Relaxed structures: Fm-3m ZrC(100) on Pn-3m Ag2O(100)

2 cells of ZrC(100) on 1 of Ag2O(100), with [010] along [010]; the film is strained by +0.5% and +0.5% in the plane and +0.0% along its normal. The learned potential PET-MAD placed the film on the substrate, for up to three pairs of terminations. DFT then relaxed up to 6 Å on each side of the interface, with the rest of the substrate held and the rest of the film rigid, and the same atoms of each slab alone.

The interface (20 Ag, 10 C, 10 O and 10 Zr atoms), relaxed in r2SCAN+rVV10:
50
Lattice="4.7286 0 0 0 4.7286 0 0 0 46.08" pbc="T T F"
Ag 3.579 1.167 6.65
O 2.055 2.689 6.876
Ag 1.121 1.397 8.147
Ag 3.346 3.624 8.148
O 0.004 0.011 9.236
Ag 3.56 1.176 10.467
Ag 1.177 3.559 10.451
O 2.364 2.364 11.646
Ag 1.182 1.182 12.828
Ag 3.546 3.546 12.828
O 0 0 14.01
Ag 3.546 1.182 15.193
Ag 1.182 3.546 15.193
O 2.364 2.364 16.375
Ag 1.182 1.182 17.557
Ag 3.546 3.546 17.557
O 0 0 18.739
Ag 3.546 1.182 19.921
Ag 1.182 3.546 19.921
O 2.364 2.364 21.103
Ag 1.182 1.182 22.285
Ag 3.546 3.546 22.285
O 0 0 23.468
Ag 1.403 3.257 24.263
Ag 3.828 1.558 24.614
Ag 1.549 0.743 25.847
O 2.719 2.826 25.984
Ag 4.008 4.15 26.948
O 0.769 0.511 27.92
Ag 1.641 2.799 27.971
Zr 1.23 0.451 29.946
C 1.241 2.817 30.142
C 3.534 0.448 30.168
Zr 3.605 2.814 30.173
Zr 3.603 0.449 32.429
Zr 1.232 2.814 32.424
C 3.599 2.815 32.407
C 1.213 0.45 32.465
Zr 1.234 0.45 34.78
C 3.598 0.45 34.78
C 1.234 2.814 34.78
Zr 3.598 2.814 34.78
C 1.231 0.449 37.133
Zr 3.596 0.451 37.096
Zr 1.232 2.815 37.096
C 3.595 2.813 37.133
Zr 1.23 0.449 39.382
Zr 3.595 2.813 39.382
C 3.598 0.448 39.455
C 1.234 2.812 39.455

The strained slab of Fm-3m ZrC(100) alone (10 C and 10 Zr atoms), relaxed in r2SCAN+rVV10:
20
Lattice="4.7286 0 0 0 4.7286 0 0 0 22.4" pbc="T T F"
C 3.578 0.445 6.539
C 1.213 2.809 6.539
Zr 1.212 0.445 6.595
Zr 3.576 2.809 6.595
C 1.212 0.445 8.835
C 3.577 2.81 8.835
Zr 3.577 0.446 8.87
Zr 1.212 2.81 8.87
Zr 1.212 0.446 11.201
C 3.577 0.446 11.201
C 1.212 2.81 11.201
Zr 3.577 2.81 11.201
Zr 3.575 0.447 13.518
Zr 1.211 2.811 13.518
C 1.21 0.445 13.554
C 3.574 2.809 13.554
Zr 1.209 0.445 15.803
Zr 3.573 2.809 15.803
C 3.577 0.444 15.877
C 1.213 2.808 15.877
